Relaxed structures from a DFT study of the bcc W(110) / 4 atomic planes of Mo2N (fcc metal with ordered N in half of its octahedral holes)(001) / bcc W(110) junction

They can include metastable forms and reference structures, such as a clean host or a free molecule. Learned potentials proposed many of the starting structures, and made any amorphous part.

The stack (Mo24N12W80), relaxed in r2SCAN under constraints:
116
Lattice="4.3681 0 0 0 12.7199 0 0 0 42" pbc="T T F"
W 2.183 0.001 6.5
W 4.367 1.591 6.5
W 2.183 3.181 6.5
W 4.367 4.771 6.5
W 2.183 6.361 6.5
W 4.367 7.951 6.5
W 2.183 9.541 6.5
W 4.367 11.131 6.5
W 4.367 0.001 8.763
W 2.183 1.591 8.763
W 4.367 3.181 8.763
W 2.183 4.771 8.763
W 4.367 6.361 8.763
W 2.183 7.951 8.763
W 4.367 9.541 8.763
W 2.183 11.131 8.763
W 4.366 1.591 10.977
W 2.182 3.197 10.991
W 4.366 4.799 11.029
W 2.182 6.38 11.049
W 4.366 11.105 11.043
W 2.182 12.701 11.004
W 4.366 7.956 11.069
W 2.182 9.53 11.075
W 2.181 1.589 13.155
W 4.365 3.209 13.187
W 4.366 12.688 13.225
W 2.181 4.787 13.298
W 4.365 6.36 13.339
W 2.181 11.119 13.35
W 2.181 7.954 13.373
W 4.366 9.545 13.399
W 4.364 1.62 15.28
W 2.178 3.092 15.407
W 2.18 0.124 15.484
W 4.363 4.631 15.64
W 2.179 6.289 15.64
W 4.363 7.91 15.636
W 2.18 9.613 15.737
W 4.364 11.285 15.66
Mo 0.004 0.87 17.662
N 4.364 4.122 17.756
Mo 2.177 4.177 17.756
Mo 4.363 6.167 17.833
Mo 4.36 9.464 17.82
N 4.363 11.592 17.823
Mo 2.177 7.741 17.896
N 2.177 9.784 17.863
Mo 2.18 11.885 17.893
N 4.363 1.616 19.526
Mo 2.185 1.582 19.596
Mo 4.353 3.682 19.792
Mo 2.178 5.927 19.779
N 4.361 5.813 19.877
N 0.009 9.972 20.026
Mo 4.356 12.02 19.978
Mo 4.357 7.864 20.138
Mo 2.192 9.92 20.08
Mo 4.341 1.551 21.615
Mo 2.174 3.607 21.557
N 2.155 1.499 21.669
Mo 2.176 12.171 21.717
N 2.171 5.658 21.818
Mo 4.353 5.544 21.916
Mo 2.178 7.789 21.903
Mo 4.346 9.889 22.1
N 2.168 9.855 22.169
N 4.354 1.687 23.832
Mo 4.354 3.73 23.799
Mo 4.351 12.306 23.802
Mo 2.17 2.007 23.875
Mo 2.167 5.304 23.863
N 2.167 7.349 23.939
Mo 4.354 7.295 23.939
N 2.168 12.599 23.872
Mo 2.158 10.601 24.034
W 2.166 0.186 26.035
W 4.351 1.858 25.958
W 2.167 3.561 26.06
W 4.351 5.182 26.056
W 2.168 6.841 26.055
W 4.349 11.348 26.211
W 4.351 8.379 26.288
W 2.166 9.851 26.415
W 4.349 0.353 28.346
W 2.165 1.926 28.296
W 4.349 3.518 28.323
W 2.165 5.112 28.357
W 4.349 6.685 28.398
W 2.165 8.262 28.509
W 4.349 9.883 28.541
W 2.164 11.503 28.47
W 4.35 1.943 30.621
W 2.166 3.517 30.626
W 4.35 5.092 30.646
W 2.166 0.367 30.652
W 2.166 6.674 30.667
W 4.35 8.275 30.705
W 2.166 9.881 30.718
W 4.349 11.492 30.691
W 4.352 0.342 32.933
W 2.167 1.932 32.933
W 4.352 3.522 32.933
W 2.167 5.112 32.933
W 4.352 6.702 32.933
W 2.167 8.292 32.933
W 4.352 9.882 32.933
W 2.167 11.472 32.933
W 2.167 0.342 35.196
W 4.352 1.932 35.196
W 2.167 3.522 35.196
W 4.352 5.112 35.196
W 2.167 6.702 35.196
W 4.352 8.292 35.196
W 2.167 9.882 35.196
W 4.352 11.472 35.196

The stack (Mo24N12W80), relaxed in r2SCAN under constraints:
116
Lattice="4.3681 0 0 0 12.7199 0 0 0 42" pbc="T T F"
W 2.184 0 6.5
W 0 1.59 6.5
W 2.184 3.18 6.5
W 0 4.77 6.5
W 2.184 6.36 6.5
W 0 7.95 6.5
W 2.184 9.54 6.5
W 0 11.13 6.5
W 0 0 8.763
W 2.184 1.59 8.763
W 0 3.18 8.763
W 2.184 4.77 8.763
W 0 6.36 8.763
W 2.184 7.95 8.763
W 0 9.54 8.763
W 2.184 11.13 8.763
W 4.365 1.594 10.984
W 2.18 3.195 11.013
W 4.366 4.788 11.041
W 0.002 11.103 11.029
W 2.185 12.702 10.998
W 2.184 6.368 11.061
W 0.003 7.943 11.066
W 2.187 9.519 11.056
W 2.172 1.598 13.166
W 4.355 3.221 13.237
W 0.005 12.679 13.199
W 2.177 4.787 13.331
W 2.193 11.11 13.312
W 0.002 6.371 13.353
W 2.193 7.961 13.356
W 0.01 9.541 13.351
W 4.348 1.563 15.248
W 2.206 0.029 15.428
W 2.152 3.002 15.588
W 2.191 6.342 15.638
W 0.023 8.007 15.625
W 4.345 4.687 15.653
W 2.212 9.597 15.655
W 0.03 11.227 15.677
Mo 0.401 1 17.639
N 2.09 2.48 17.573
N 4.358 4.406 17.743
Mo 2.149 4.514 17.763
Mo 0.043 6.456 17.815
Mo 2.281 11.723 17.827
Mo 2.228 8.124 17.911
N 0.044 11.76 17.883
Mo 0.093 9.692 17.971
Mo 2.406 1.637 19.426
N 0.095 1.91 19.45
Mo 4.292 3.988 19.783
Mo 2.253 6.159 19.793
N 0.079 6.103 19.853
Mo 4.355 12.261 19.998
Mo 2.248 10.092 20.068
N 0.054 10.222 20.08
Mo 4.354 8.144 20.212
N 2.182 1.805 21.52
Mo 2.176 3.882 21.46
Mo 0.014 1.891 21.58
Mo 2.207 12.421 21.722
Mo 4.163 5.906 21.862
N 1.982 5.951 21.868
Mo 2.163 8.014 21.85
N 2.174 10.32 22.212
Mo 4.362 10.361 22.35
Mo 2.223 2.214 23.694
Mo 0.046 3.65 23.722
N 2.206 0.193 23.789
Mo 0.01 0.349 23.795
Mo 2.306 5.572 23.924
N 0.145 5.684 23.913
Mo 0.029 7.74 23.888
Mo 2.223 9.218 24.07
N 0.005 11.051 24.155
W 2.224 0.528 25.927
W 0.047 2.167 25.983
W 2.239 3.786 26.026
W 0.073 5.464 25.997
W 0.046 11.649 26.08
W 2.246 7.089 26.162
W 0.055 8.631 26.249
W 2.237 10.168 26.366
W 0.051 0.655 28.323
W 2.235 2.229 28.293
W 0.054 3.817 28.306
W 2.241 5.397 28.312
W 0.056 6.979 28.388
W 2.235 11.813 28.406
W 2.24 8.571 28.467
W 0.054 10.2 28.481
W 2.237 0.656 30.612
W 0.052 2.232 30.594
W 2.238 3.809 30.598
W 0.055 5.386 30.605
W 2.238 6.974 30.645
W 0.052 11.787 30.642
W 0.054 8.579 30.663
W 2.237 10.186 30.67
W 0.053 0.642 32.895
W 2.237 2.232 32.895
W 0.053 3.821 32.895
W 2.237 5.411 32.895
W 0.053 7.001 32.895
W 2.237 8.591 32.895
W 0.053 10.181 32.895
W 2.237 11.771 32.895
W 2.237 0.642 35.158
W 0.053 2.232 35.158
W 2.237 3.821 35.158
W 0.053 5.411 35.158
W 2.237 7.001 35.158
W 0.053 8.591 35.158
W 2.237 10.181 35.158
W 0.053 11.771 35.158

The stack (Mo24N12W80), relaxed in r2SCAN under constraints:
116
Lattice="4.3681 0 0 0 12.7199 0 0 0 42" pbc="T T F"
W 2.184 0 6.5
W 0 1.59 6.5
W 2.184 3.18 6.5
W 0 4.77 6.5
W 2.184 6.36 6.5
W 0 7.95 6.5
W 2.184 9.54 6.5
W 0 11.13 6.5
W 0 0 8.763
W 2.184 1.59 8.763
W 0 3.18 8.763
W 2.184 4.77 8.763
W 0 6.36 8.763
W 2.184 7.95 8.763
W 0 9.54 8.763
W 2.184 11.13 8.763
W 2.184 0.025 11.024
W 2.185 6.333 11.033
W 0.001 7.924 11.008
W 2.185 9.535 10.985
W 0.001 11.139 10.987
W 0.001 1.611 11.063
W 2.185 3.181 11.083
W 0.001 4.754 11.062
W 2.185 7.932 13.237
W 4.368 9.532 13.167
W 2.186 11.144 13.18
W 0.003 0.031 13.28
W 0.003 6.353 13.305
W 2.186 1.6 13.391
W 0.002 3.173 13.42
W 2.186 4.759 13.362
W 2.192 9.578 15.345
W 0 11.073 15.355
W 0.011 8.029 15.494
W 2.184 12.611 15.544
W 0.003 4.842 15.634
W 2.192 6.437 15.591
W 4.367 1.45 15.74
W 2.182 3.154 15.769
Mo 2.224 8.565 17.653
Mo 0.031 11.919 17.749
Mo 4.362 3.413 17.848
Mo 0.03 6.752 17.802
Mo 2.174 0.976 17.94
N 4.367 1.266 17.907
N 2.185 3.096 17.894
Mo 2.183 5.156 17.912
N 1.221 10.204 18.081
Mo 0.049 9.315 19.469
Mo 2.192 11.298 19.497
Mo 2.188 7.046 19.78
N 0.001 7.248 19.823
N 4.3 11.469 19.806
Mo 4.3 0.944 20.06
N 0.037 3.028 20.062
Mo 2.196 3.02 20.121
Mo 4.356 5.1 20.147
N 1.98 11.465 21.557
Mo 2.154 0.758 21.731
Mo 2.144 9.354 21.651
N 2.119 7.315 21.827
Mo 4.133 11.286 21.825
Mo 2.183 5.183 21.897
Mo 4.296 7.415 21.894
Mo 4.291 3.062 22.13
N 2.124 3.136 22.211
Mo 4.346 9.209 23.833
Mo 2.198 10.945 23.813
N 2.114 0.336 23.913
Mo 4.31 0.633 23.864
N 2.136 5.616 23.944
Mo 4.329 5.693 23.948
Mo 2.137 7.655 23.866
N 0.002 11.256 23.939
Mo 2.104 2.334 24.051
W 4.328 11.069 26.014
W 2.141 0.036 26.074
W 2.143 6.103 26.074
W 4.328 7.758 26.084
W 2.146 9.388 26.087
W 4.321 1.598 26.244
W 4.324 4.565 26.304
W 2.138 3.095 26.436
W 2.143 11.019 28.335
W 4.327 6.262 28.419
W 2.143 7.835 28.386
W 4.329 9.427 28.358
W 4.326 12.594 28.385
W 2.141 1.447 28.499
W 2.142 4.686 28.531
W 4.325 3.068 28.563
W 4.328 1.455 30.721
W 2.143 3.065 30.745
W 4.328 4.67 30.731
W 2.145 6.269 30.694
W 4.329 7.852 30.676
W 2.145 9.428 30.657
W 4.329 11.002 30.657
W 2.145 12.58 30.683
W 2.147 1.474 32.963
W 4.331 3.064 32.963
W 2.147 4.654 32.963
W 4.331 6.244 32.963
W 2.147 7.833 32.963
W 4.331 9.423 32.963
W 2.147 11.013 32.963
W 4.331 12.603 32.963
W 4.331 1.474 35.226
W 2.147 3.064 35.226
W 4.331 4.654 35.226
W 2.147 6.244 35.226
W 4.331 7.833 35.226
W 2.147 9.423 35.226
W 4.331 11.013 35.226
W 2.147 12.603 35.226

The stack (Mo24N12W80), relaxed in r2SCAN under constraints:
116
Lattice="4.3681 0 0 0 12.7199 0 0 0 42" pbc="T T F"
W 2.2 0.022 6.5
W 0.016 1.612 6.5
W 2.2 3.202 6.5
W 0.016 4.792 6.5
W 2.2 6.382 6.5
W 0.016 7.972 6.5
W 2.2 9.562 6.5
W 0.016 11.152 6.5
W 0.016 0.022 8.763
W 2.2 1.612 8.763
W 0.016 3.202 8.763
W 2.2 4.792 8.763
W 0.016 6.382 8.763
W 2.2 7.972 8.763
W 0.016 9.562 8.763
W 2.2 11.152 8.763
W 0.015 4.765 11.034
W 2.199 6.355 11.017
W 0.015 7.965 10.977
W 2.2 9.578 10.983
W 0.017 11.179 11.022
W 2.201 0.049 11.055
W 0.016 1.617 11.081
W 2.199 3.19 11.073
W 2.199 7.948 13.156
W 0.017 9.576 13.166
W 2.199 4.774 13.322
W 0.013 6.353 13.267
W 2.203 11.189 13.272
W 0.019 0.044 13.358
W 2.201 1.611 13.413
W 0.016 3.197 13.381
W 0.011 8.01 15.308
W 2.207 9.503 15.292
W 0.011 4.864 15.603
W 2.184 6.53 15.592
W 0.026 10.996 15.57
W 0.019 1.629 15.748
W 2.197 3.28 15.677
W 2.209 12.686 15.681
Mo 4.306 6.849 17.648
N 2.171 7.052 17.618
N 0.085 10.277 17.648
Mo 2.228 10.364 17.702
Mo 0.046 12.364 17.735
Mo 2.191 5.052 17.887
Mo 2.207 1.654 17.982
Mo 0.011 3.652 17.984
N 0.021 1.665 18.055
N 0.198 7.776 19.536
Mo 2.355 7.782 19.548
Mo 2.222 12.145 19.582
Mo 4.367 9.917 19.676
N 0.041 12.09 19.768
Mo 2.21 3.531 20.129
Mo 0.031 5.588 20.093
Mo 4.356 1.455 20.177
N 0.033 3.543 20.179
Mo 2.185 9.878 21.443
Mo 4.262 7.906 21.626
N 2.1 7.799 21.664
N 2.176 11.931 21.658
Mo 2.238 1.321 21.813
Mo 2.21 5.752 21.767
Mo 4.343 11.797 21.801
N 2.063 3.361 22.261
Mo 4.117 3.589 22.271
Mo 2.089 8.359 23.723
Mo 4.324 9.893 23.741
Mo 2.144 11.562 23.766
Mo 0.03 0.745 23.855
N 2.197 0.878 23.859
N 2.127 6.286 23.871
Mo 4.267 6.303 23.895
Mo 1.76 4.312 24.044
N 0.072 2.791 24.1
W 2.199 0.594 25.967
W 2.144 6.779 26.009
W 4.33 8.416 26.017
W 2.154 10.016 26.021
W 4.355 11.668 25.99
W 0.024 2.264 26.056
W 4.336 5.244 26.261
W 2.195 3.705 26.413
W 4.365 0.492 28.314
W 2.164 8.468 28.311
W 4.35 10.047 28.297
W 2.173 11.635 28.287
W 2.186 2.055 28.414
W 4.348 6.896 28.356
W 0.002 3.678 28.493
W 2.168 5.321 28.466
W 2.176 0.492 30.611
W 4.362 2.084 30.642
W 2.171 6.9 30.631
W 4.354 8.485 30.602
W 2.17 10.061 30.589
W 4.357 11.635 30.59
W 2.177 3.686 30.673
W 4.355 5.299 30.662
W 4.357 0.511 32.892
W 2.173 2.101 32.892
W 4.357 3.691 32.892
W 2.173 5.281 32.892
W 4.357 6.871 32.892
W 2.173 8.461 32.892
W 4.357 10.051 32.892
W 2.173 11.641 32.892
W 2.173 0.511 35.155
W 4.357 2.101 35.155
W 2.173 3.691 35.155
W 4.357 5.281 35.155
W 2.173 6.871 35.155
W 4.357 8.461 35.155
W 2.173 10.051 35.155
W 4.357 11.641 35.155

The stack (Mo24N12W79), relaxed in r2SCAN under constraints:
115
Lattice="4.3681 0 0 0 12.7199 0 0 0 42" pbc="T T F"
W 2.2 0.022 6.5
W 0.016 1.612 6.5
W 2.2 3.202 6.5
W 0.016 4.792 6.5
W 2.2 6.382 6.5
W 0.016 7.972 6.5
W 2.2 9.562 6.5
W 0.016 11.152 6.5
W 0.016 0.022 8.763
W 2.2 1.612 8.763
W 0.016 3.202 8.763
W 2.2 4.792 8.763
W 0.016 6.382 8.763
W 2.2 7.972 8.763
W 0.016 9.562 8.763
W 2.2 11.152 8.763
W 2.201 0.026 10.977
W 0.016 1.636 11.017
W 2.201 3.227 11.032
W 2.199 9.533 11.022
W 0.016 11.133 10.985
W 0.016 4.803 11.072
W 2.2 6.376 11.082
W 0.015 7.944 11.057
W 0.017 0.041 13.156
W 2.199 11.135 13.171
W 2.202 1.639 13.263
W 0.018 3.221 13.316
W 0.013 9.524 13.275
W 2.2 4.797 13.378
W 0.015 6.384 13.415
W 2.197 7.951 13.363
W 0.008 11.202 15.3
W 2.2 12.694 15.302
W 0.027 1.468 15.577
W 2.206 3.13 15.595
W 2.19 9.704 15.589
W 0.018 4.711 15.673
W 2.198 6.364 15.75
W 0.007 8.023 15.688
N 0.041 0.959 17.589
Mo 2.258 1.161 17.628
Mo 4.352 10.344 17.716
N 2.111 10.429 17.652
Mo 2.155 8.352 17.79
Mo 0.02 2.952 17.896
Mo 2.193 4.344 18.007
Mo 0.012 6.332 17.958
N 2.217 6.32 18.013
Mo 4.189 0.137 19.467
N 2.02 0.222 19.475
Mo 4.347 8.535 19.608
Mo 2.241 10.766 19.676
N 2.186 8.638 19.837
Mo 2.248 2.405 20.077
Mo 0.007 4.436 20.147
Mo 2.218 6.533 20.13
N 2.216 4.444 20.21
Mo 0.052 10.815 21.427
N 0.12 0.153 21.532
Mo 2.287 0.124 21.558
Mo 0.093 2.239 21.745
N 0.021 8.703 21.688
Mo 0.044 6.607 21.831
Mo 2.199 8.892 21.882
N 0.095 4.363 22.302
Mo 2.174 4.603 22.344
Mo 0.067 12.494 23.648
Mo 0.014 9.184 23.729
Mo 2.235 10.927 23.652
Mo 2.302 1.647 23.783
N 0.107 1.821 23.768
N 0.016 7.031 23.862
Mo 2.185 7.062 23.852
N 2.391 3.734 24.143
Mo 4.212 5.051 24.334
W 0.087 1.534 25.861
W 0.021 7.612 25.934
W 2.22 9.303 25.873
W 0.051 10.935 25.901
W 2.247 12.578 25.871
W 2.278 3.228 26.028
W 2.188 5.99 26.143
W 0.056 12.541 28.14
W 2.244 1.407 28.171
W 0.057 2.988 28.185
W 0.04 6.167 28.241
W 2.224 7.768 28.19
W 0.045 9.348 28.155
W 2.235 10.94 28.154
W 2.23 4.577 28.31
W 0.054 1.402 30.43
W 0.047 7.777 30.445
W 2.234 9.366 30.425
W 0.051 10.952 30.427
W 2.237 12.535 30.418
W 2.237 2.982 30.47
W 0.05 4.583 30.474
W 2.231 6.189 30.483
W 2.236 1.406 32.71
W 0.052 2.996 32.71
W 2.236 4.586 32.71
W 0.052 6.176 32.71
W 2.236 7.766 32.71
W 0.052 9.356 32.71
W 2.236 10.946 32.71
W 0.052 12.536 32.71
W 0.052 1.406 34.973
W 2.236 2.996 34.973
W 0.052 4.586 34.973
W 2.236 6.176 34.973
W 0.052 7.766 34.973
W 2.236 9.356 34.973
W 0.052 10.946 34.973
W 2.236 12.536 34.973

The stack (Mo24N12W78), relaxed in r2SCAN under constraints:
114
Lattice="4.3681 0 0 0 12.7199 0 0 0 42" pbc="T T F"
W 2.184 0 6.5
W 0 1.59 6.5
W 2.184 3.18 6.5
W 0 4.77 6.5
W 2.184 6.36 6.5
W 0 7.95 6.5
W 2.184 9.54 6.5
W 0 11.13 6.5
W 0 0 8.763
W 2.184 1.59 8.763
W 0 3.18 8.763
W 2.184 4.77 8.763
W 0 6.36 8.763
W 2.184 7.95 8.763
W 0 9.54 8.763
W 2.184 11.13 8.763
W 2.185 0.016 11.011
W 0 1.61 11.019
W 2.184 6.35 11.042
W 0 7.937 11.039
W 2.185 9.534 11.01
W 0.002 11.134 10.982
W 2.184 3.18 11.064
W 0 4.764 11.058
W 0.001 0.043 13.205
W 0 9.541 13.217
W 2.189 11.163 13.214
W 2.184 1.597 13.328
W 2.184 4.748 13.339
W 0 6.342 13.308
W 2.184 7.95 13.306
W 0 3.159 13.351
W 0.026 11.264 15.312
W 2.18 6.337 15.546
W 2.186 9.753 15.46
W 4.361 1.425 15.595
W 4.367 4.737 15.618
W 4.365 8.077 15.568
W 2.182 3.017 15.701
Mo 2.135 12.326 16.83
N 4.263 12.579 16.945
Mo 2.158 8.113 17.545
N 4.339 8.356 17.615
Mo 4.276 10.418 17.679
N 2.204 2.852 17.767
Mo 0.003 2.989 17.814
Mo 4.346 6.294 17.847
Mo 2.186 4.861 17.876
N 2.163 0.245 18.914
Mo 0.064 0.422 19.097
Mo 2.085 10.74 19.21
N 2.304 8.628 19.553
Mo 2.107 2.372 19.726
Mo 0.142 8.529 19.677
Mo 2.147 6.519 19.984
N 2.202 4.457 20.056
Mo 0.023 4.592 20.089
Mo 1.981 0.01 21.114
N 4.17 0.145 21.147
Mo 4.225 10.802 21.219
Mo 4.265 2.229 21.478
Mo 1.862 8.792 21.526
N 4.068 8.693 21.65
Mo 4.287 6.582 21.993
Mo 1.94 4.18 22.106
N 4.209 4.357 22.29
Mo 4.186 12.461 23.327
Mo 2.001 1.613 23.39
N 4.168 1.75 23.437
Mo 2.026 11.027 23.356
Mo 2.096 6.904 23.524
N 2.033 8.966 23.588
Mo 4.214 9.209 23.658
N 2.109 4.743 24.258
Mo 4.237 4.996 24.373
W 4.19 1.585 25.502
W 2.011 3.177 25.608
W 2.007 9.244 25.635
W 2.006 12.585 25.585
W 4.186 7.568 25.743
W 4.192 10.985 25.657
W 1.978 6.058 25.891
W 2.005 1.443 27.852
W 4.188 3.005 27.876
W 4.188 9.372 27.897
W 2.005 10.979 27.896
W 4.188 12.574 27.864
W 2.004 4.559 27.999
W 4.183 6.159 27.989
W 2.004 7.781 27.987
W 4.189 1.422 30.14
W 2.005 12.557 30.146
W 2.005 2.992 30.184
W 4.188 4.586 30.192
W 2.003 6.188 30.222
W 4.188 7.788 30.194
W 2.004 9.384 30.164
W 4.189 10.972 30.161
W 2.004 1.422 32.44
W 4.188 3.012 32.44
W 2.004 4.602 32.44
W 4.188 6.192 32.44
W 2.004 7.782 32.44
W 4.188 9.372 32.44
W 2.004 10.962 32.44
W 4.188 12.552 32.44
W 4.188 1.422 34.703
W 2.004 3.012 34.703
W 4.188 4.602 34.703
W 2.004 6.192 34.703
W 4.188 7.782 34.703
W 2.004 9.372 34.703
W 4.188 10.962 34.703
W 2.004 12.552 34.703

The stack (Mo24N12W79), relaxed in r2SCAN under constraints:
115
Lattice="4.3681 0 0 0 12.7199 0 0 0 42" pbc="T T F"
W 2.184 0 6.5
W 0 1.59 6.5
W 2.184 3.18 6.5
W 0 4.77 6.5
W 2.184 6.36 6.5
W 0 7.95 6.5
W 2.184 9.54 6.5
W 0 11.13 6.5
W 0 0 8.763
W 2.184 1.59 8.763
W 0 3.18 8.763
W 2.184 4.77 8.763
W 0 6.36 8.763
W 2.184 7.95 8.763
W 0 9.54 8.763
W 2.184 11.13 8.763
W 2.185 0.011 11.011
W 4.368 1.607 11.015
W 2.183 6.353 11.043
W 0 7.94 11.042
W 2.185 9.534 11.014
W 0.001 11.13 10.986
W 2.183 3.18 11.055
W 4.367 4.766 11.056
W 0 0.034 13.209
W 0 9.542 13.232
W 2.188 11.16 13.225
W 2.183 1.593 13.31
W 4.366 3.162 13.332
W 2.183 4.75 13.33
W 4.366 6.349 13.31
W 2.184 7.951 13.312
W 0.019 11.248 15.348
W 4.356 1.389 15.548
W 2.176 6.355 15.544
W 2.188 9.746 15.481
W 4.363 4.732 15.589
W 4.367 8.087 15.592
W 2.175 3.002 15.663
Mo 2.146 12.276 16.885
N 4.285 12.597 16.973
Mo 2.163 8.153 17.586
N 2.191 2.789 17.735
N 4.345 8.373 17.688
Mo 4.302 10.418 17.737
Mo 4.358 2.916 17.775
Mo 2.189 4.82 17.795
Mo 4.341 6.319 17.808
N 2.166 0.202 18.98
Mo 0.067 0.319 19.189
Mo 2.092 10.72 19.322
N 2.321 8.616 19.634
Mo 2.09 2.301 19.709
Mo 0.018 4.549 19.779
Mo 0.17 8.489 19.789
N 2.148 4.427 19.919
Mo 2.134 6.508 19.98
Mo 2.014 0.001 21.195
N 4.215 0.094 21.278
Mo 4.239 2.16 21.393
Mo 4.21 10.771 21.407
Mo 1.914 8.764 21.645
N 4.239 4.368 21.808
N 4.097 8.655 21.775
Mo 2.096 4.322 21.973
Mo 4.121 6.546 22.046
Mo 2.074 1.851 23.521
N 4.223 1.851 23.482
Mo 2.049 11.034 23.509
Mo 4.229 12.517 23.474
Mo 2.134 6.804 23.673
N 2.061 8.929 23.745
Mo 0.007 3.863 23.763
Mo 4.24 9.151 23.822
N 1.302 5.04 24.764
W 4.223 1.626 25.735
W 2.034 3.275 25.835
W 2.031 9.387 25.825
W 4.22 11.088 25.821
W 2.034 12.694 25.777
W 4.209 7.824 26.093
W 4.173 4.824 26.212
W 2.042 6.286 26.202
W 2.027 1.556 28.103
W 2.026 11.124 28.126
W 4.209 12.703 28.093
W 4.201 3.11 28.197
W 4.205 9.543 28.169
W 2.005 4.716 28.337
W 2.022 7.969 28.299
W 4.202 6.355 28.363
W 4.204 1.546 30.44
W 4.204 11.131 30.442
W 2.019 12.701 30.42
W 2.019 3.124 30.473
W 4.199 4.733 30.52
W 2.016 6.343 30.533
W 4.201 7.959 30.513
W 2.018 9.554 30.46
W 2.019 1.573 32.744
W 4.203 3.163 32.744
W 2.019 4.753 32.744
W 4.203 6.343 32.744
W 2.019 7.933 32.744
W 4.203 9.523 32.744
W 2.019 11.113 32.744
W 4.203 12.703 32.744
W 4.203 1.573 35.007
W 2.019 3.163 35.007
W 4.203 4.753 35.007
W 2.019 6.343 35.007
W 4.203 7.933 35.007
W 2.019 9.523 35.007
W 4.203 11.113 35.007
W 2.019 12.703 35.007

One of the parted halves (Mo24N12W40), relaxed in r2SCAN with the first 16 atoms held:
76
Lattice="4.3681 0 0 0 12.7199 0 0 0 42" pbc="T T F"
W 2.183 0.001 6.5
W 4.367 1.591 6.5
W 2.183 3.181 6.5
W 4.367 4.771 6.5
W 2.183 6.361 6.5
W 4.367 7.951 6.5
W 2.183 9.541 6.5
W 4.367 11.131 6.5
W 4.367 0.001 8.763
W 2.183 1.591 8.763
W 4.367 3.181 8.763
W 2.183 4.771 8.763
W 4.367 6.361 8.763
W 2.183 7.951 8.763
W 4.367 9.541 8.763
W 2.183 11.131 8.763
W 4.367 1.592 10.977
W 2.183 3.198 10.993
W 4.367 4.798 11.032
W 4.367 11.105 11.042
W 2.184 12.701 11.001
W 2.183 6.378 11.053
W 4.366 7.953 11.073
W 2.183 9.527 11.069
W 2.183 1.596 13.151
W 4.367 3.214 13.192
W 0.001 12.692 13.217
W 2.183 4.789 13.311
W 4.367 6.357 13.345
W 2.184 11.118 13.34
W 2.182 7.948 13.377
W 4.368 9.54 13.389
W 0 1.628 15.274
W 2.182 3.083 15.42
W 2.186 0.141 15.466
W 4.366 4.622 15.655
W 2.182 6.276 15.661
W 4.364 7.891 15.65
W 2.182 9.6 15.704
W 0 11.302 15.655
Mo 0.025 0.931 17.693
Mo 2.181 4.124 17.819
N 4.358 4.072 17.766
N 2.167 9.804 17.751
N 0.006 11.635 17.787
Mo 4.368 6.121 17.908
Mo 2.174 7.737 17.93
Mo 4.341 9.483 17.852
Mo 2.182 11.93 17.864
Mo 2.233 1.565 19.511
N 0.022 1.588 19.654
Mo 0.009 3.697 19.76
Mo 2.186 5.859 19.787
Mo 2.293 9.82 19.825
N 4.354 5.777 20.003
N 0.078 9.989 20.003
Mo 4.336 12.054 19.955
Mo 4.345 7.867 20.096
N 1.998 1.532 21.63
Mo 4.256 1.483 21.765
Mo 2.104 12.115 21.815
Mo 2.038 3.631 21.882
N 2.153 5.73 21.89
N 2.108 9.99 21.895
Mo 2.139 7.849 22.003
Mo 4.317 5.761 22.143
Mo 4.358 9.979 22.114
Mo 2.417 1.355 23.608
Mo 0.244 3.582 23.579
Mo 0.041 12.171 23.729
Mo 4.339 7.874 23.753
Mo 2.083 5.864 23.857
Mo 2.202 9.999 23.855
N 0.123 1.55 23.953
N 2.215 12.011 24.056
N 2.177 7.933 24.196

One of the parted halves (Mo24N12W40, net moment 0.9 μB), relaxed in r2SCAN with the first 16 atoms held:
76
Lattice="4.3681 0 0 0 12.7199 0 0 0 42" pbc="T T F"
W 2.183 0.001 6.5
W 4.367 1.591 6.5
W 2.183 3.181 6.5
W 4.367 4.771 6.5
W 2.183 6.361 6.5
W 4.367 7.951 6.5
W 2.183 9.541 6.5
W 4.367 11.131 6.5
W 4.367 0.001 8.763
W 2.183 1.591 8.763
W 4.367 3.181 8.763
W 2.183 4.771 8.763
W 4.367 6.361 8.763
W 2.183 7.951 8.763
W 4.367 9.541 8.763
W 2.183 11.131 8.763
W 4.367 1.592 10.976
W 2.183 3.198 10.993
W 4.367 4.798 11.032
W 4.368 11.104 11.042
W 2.184 12.7 11.001
W 2.183 6.378 11.053
W 4.367 7.952 11.073
W 2.183 9.527 11.069
W 2.184 1.596 13.151
W 0 3.214 13.192
W 0.001 12.691 13.216
W 2.183 4.788 13.312
W 4.367 6.356 13.346
W 2.184 11.117 13.34
W 2.183 7.947 13.378
W 0 9.539 13.389
W 0.001 1.627 15.272
W 2.183 3.08 15.423
W 2.187 0.139 15.465
W 4.368 4.619 15.658
W 2.183 6.275 15.661
W 4.366 7.889 15.651
W 2.182 9.599 15.703
W 0.001 11.302 15.654
Mo 0.025 0.932 17.689
N 2.17 9.805 17.749
Mo 2.184 4.125 17.821
N 4.359 4.072 17.772
Mo 4.345 9.484 17.849
N 0.005 11.637 17.791
Mo 0.001 6.121 17.909
Mo 2.176 7.738 17.929
Mo 2.182 11.931 17.862
Mo 2.235 1.559 19.508
N 0.026 1.591 19.65
Mo 0.013 3.7 19.771
Mo 2.188 5.86 19.788
Mo 2.281 9.814 19.823
N 4.358 5.78 20.006
N 0.066 9.993 20.003
Mo 4.339 12.06 19.963
Mo 4.35 7.871 20.095
N 2.003 1.541 21.627
Mo 4.259 1.499 21.764
Mo 2.116 12.12 21.801
Mo 2.042 3.638 21.887
N 2.158 5.736 21.892
N 2.119 9.995 21.892
Mo 2.144 7.855 22.006
Mo 4.321 5.779 22.145
Mo 4.363 9.972 22.112
Mo 2.416 1.358 23.605
Mo 0.24 3.584 23.575
Mo 0.046 12.175 23.745
Mo 4.343 7.878 23.764
Mo 2.087 5.874 23.86
Mo 2.204 10.004 23.852
N 0.121 1.561 23.956
N 2.221 12.015 24.042
N 2.177 7.942 24.201
